Relaxed crystal structures

LiBaBS3 (P21/c), relaxed in r2SCAN:
{"group": "P2_1/c", "cell": {"a": 7.618, "b": 8.715, "c": 8.719, "beta": 116.18}, "sites": [["Li", "4e", 0.1143, 0.0744, 0.2072], ["Ba", "4e", 0.3139, 0.6318, 0.1893], ["B", "4e", 0.2284, 0.1588, 0.9203], ["S", "4e", 0.014, 0.1559, 0.7114], ["S", "4e", 0.2856, 0.5154, 0.5475], ["S", "4e", 0.3823, 0.172, 0.4895]]}

CsBS2 (Immm), relaxed in r2SCAN:
{"group": "Immm", "cell": {"a": 4.539, "b": 6.185, "c": 17.871}, "sites": [["Cs", "4i", 0, 0, 0.3591], ["B", "4i", 0, 0, 0.0674], ["S", "4g", 0, 0.2298, 0], ["S", "4i", 0, 0, 0.1643]]}

LiBSe2 (I-42d), relaxed in r2SCAN:
{"group": "I-42d", "cell": {"a": 5.678, "c": 8.825}, "sites": [["Li", "4a", 0, 0, 0], ["B", "4b", 0, 0, 0.5], ["Se", "8d", 0.3165, 0.25, 0.125]]}
